Relaxed crystal structures

W2CoGa (P4/nmm), relaxed in r2SCAN:
{"group": "P4/nmm", "origin": 2, "cell": {"a": 3.155, "c": 11.627}, "sites": [["Ga", "2c", 0.25, 0.25, 0.0657], ["Co", "2c", 0.25, 0.25, 0.8258], ["W", "2c", 0.25, 0.25, 0.3002], ["W", "2c", 0.25, 0.25, 0.5696]]}

W2CoSn (P4/nmm), relaxed in r2SCAN:
{"group": "P4/nmm", "origin": 2, "cell": {"a": 3.123, "c": 14.311}, "sites": [["Sn", "2c", 0.25, 0.25, 0.1155], ["Co", "2c", 0.25, 0.25, 0.7594], ["W", "2c", 0.25, 0.25, 0.3335], ["W", "2c", 0.25, 0.25, 0.5558]]}

W2CoGe (P4/nmm), relaxed in r2SCAN:
{"group": "P4/nmm", "origin": 2, "cell": {"a": 3.228, "c": 11.22}, "sites": [["Ge", "2c", 0.25, 0.25, 0.068], ["Co", "2c", 0.25, 0.25, 0.8394], ["W", "2c", 0.25, 0.25, 0.3007], ["W", "2c", 0.25, 0.25, 0.5747]]}

W2CoIn (Cmcm), relaxed in r2SCAN:
{"group": "Cmcm", "cell": {"a": 3.14, "b": 27.057, "c": 3.109}, "sites": [["W", "4c", 0, 0.162, 0.25], ["W", "4c", 0, 0.2794, 0.25], ["Co", "4c", 0, 0.3865, 0.25], ["In", "4c", 0, 0.0499, 0.25]]}

W2CoIn (I4/mmm), relaxed in r2SCAN:
{"group": "I4/mmm", "cell": {"a": 3.128, "c": 27.232}, "sites": [["In", "4e", 0, 0, 0.0518], ["Co", "4e", 0, 0, 0.3851], ["W", "4e", 0, 0, 0.1621], ["W", "4e", 0, 0, 0.2791]]}

W2CoSn (I4/mmm), relaxed in r2SCAN:
{"group": "I4/mmm", "cell": {"a": 3.149, "c": 27.321}, "sites": [["Sn", "4e", 0, 0, 0.0544], ["Co", "4e", 0, 0, 0.388], ["W", "4e", 0, 0, 0.165], ["W", "4e", 0, 0, 0.2796]]}

W4Co2InSn (Cmcm), relaxed in r2SCAN:
{"group": "Cmcm", "cell": {"a": 4.434, "b": 27.153, "c": 4.434}, "sites": [["In", "4c", 0, 0.198, 0.25], ["Sn", "4c", 0, 0.3038, 0.25], ["Co", "4c", 0, 0.6383, 0.25], ["Co", "4c", 0, 0.8617, 0.25], ["W", "4c", 0, 0.0862, 0.25], ["W", "4c", 0, 0.4137, 0.25], ["W", "4c", 0, 0.5298, 0.25], ["W", "4c", 0, 0.9702, 0.25]]}

TaWCoSn (I4/mmm), relaxed in r2SCAN:
{"group": "I4/mmm", "cell": {"a": 3.166, "c": 27.422}, "sites": [["Sn", "4e", 0, 0, 0.0526], ["Co", "4e", 0, 0, 0.3903], ["Ta", "4e", 0, 0, 0.1612], ["W", "4e", 0, 0, 0.278]]}

TaWCoPb (I4/mmm), relaxed in r2SCAN:
{"group": "I4/mmm", "cell": {"a": 3.172, "c": 30.403}, "sites": [["Pb", "4e", 0, 0, 0.0619], ["Co", "4e", 0, 0, 0.3743], ["Ta", "4e", 0, 0, 0.169], ["W", "4e", 0, 0, 0.2751]]}

TaWCoPb (P4/nmm), relaxed in r2SCAN:
{"group": "P4/nmm", "origin": 2, "cell": {"a": 3.172, "c": 14.869}, "sites": [["Pb", "2c", 0.25, 0.25, 0.1155], ["Co", "2c", 0.25, 0.25, 0.7536], ["Ta", "2c", 0.25, 0.25, 0.3344], ["W", "2c", 0.25, 0.25, 0.5512]]}

TaWCoTl (I4/mmm), relaxed in r2SCAN:
{"group": "I4/mmm", "cell": {"a": 3.166, "c": 28.165}, "sites": [["Tl", "4e", 0, 0, 0.0516], ["Co", "4e", 0, 0, 0.3827], ["Ta", "4e", 0, 0, 0.1623], ["W", "4e", 0, 0, 0.2769]]}

Ta2W2Co2PbSn (Cmcm), relaxed in r2SCAN:
{"group": "Cmcm", "cell": {"a": 4.456, "b": 30.311, "c": 4.457}, "sites": [["Sn", "4c", 0, 0.1792, 0.25], ["Pb", "4c", 0, 0.3011, 0.25], ["Co", "4c", 0, 0.6262, 0.25], ["Co", "4c", 0, 0.8739, 0.25], ["Ta", "4c", 0, 0.0808, 0.25], ["Ta", "4c", 0, 0.418, 0.25], ["W", "4c", 0, 0.5253, 0.25], ["W", "4c", 0, 0.9747, 0.25]]}

TaWCoBi (Cmcm), relaxed in r2SCAN:
{"group": "Cmcm", "cell": {"a": 3.198, "b": 30, "c": 3.199}, "sites": [["Ta", "4c", 0, 0.1693, 0.25], ["W", "4c", 0, 0.2756, 0.25], ["Co", "4c", 0, 0.3757, 0.25], ["Bi", "4c", 0, 0.0642, 0.25]]}

Ta2W2Co2PbSn (Pmma), relaxed in r2SCAN:
{"group": "Pmma", "cell": {"a": 4.457, "b": 4.455, "c": 15.091}, "sites": [["Sn", "2e", 0.25, 0, 0.3606], ["Pb", "2f", 0.25, 0.5, 0.6019], ["Co", "2f", 0.25, 0.5, 0.2533], ["Co", "2e", 0.25, 0, 0.7466], ["Ta", "2e", 0.25, 0, 0.1623], ["Ta", "2f", 0.25, 0.5, 0.8349], ["W", "2f", 0.25, 0.5, 0.0509], ["W", "2e", 0.25, 0, 0.9492]]}

Ta2W2Co2PbSn (Pmm2), relaxed in r2SCAN:
{"group": "Pmm2", "cell": {"a": 4.264, "b": 4.317, "c": 15.284}, "sites": [["W", "1a", 0, 0, 0], ["W", "1d", 0.5, 0.5, 0.0009], ["W", "1b", 0, 0.5, 0.1012], ["W", "1c", 0.5, 0, 0.1051], ["Ta", "1a", 0, 0, 0.2211], ["Pb", "1d", 0.5, 0.5, 0.2358], ["Co", "1b", 0, 0.5, 0.3322], ["Ta", "1d", 0.5, 0.5, 0.4275], ["Sn", "1a", 0, 0, 0.421], ["Co", "1c", 0.5, 0, 0.5212], ["Ta", "1a", 0, 0, 0.6138], ["Sn", "1d", 0.5, 0.5, 0.6173], ["Co", "1b", 0, 0.5, 0.7115], ["Ta", "1d", 0.5, 0.5, 0.8101], ["Pb", "1a", 0, 0, 0.8076], ["Co", "1c", 0.5, 0, 0.9116]]}

Ta2W2Co2PbSn (I4/mmm), relaxed in r2SCAN:
{"group": "I4/mmm", "cell": {"a": 3.168, "c": 57.284}, "sites": [["Sn", "4e", 0, 0, 0.0254], ["Co", "4e", 0, 0, 0.4476], ["Ta", "4e", 0, 0, 0.078], ["W", "4e", 0, 0, 0.3932], ["W", "4e", 0, 0, 0.1336], ["Ta", "4e", 0, 0, 0.3367], ["Co", "4e", 0, 0, 0.1859], ["Pb", "4e", 0, 0, 0.28]]}
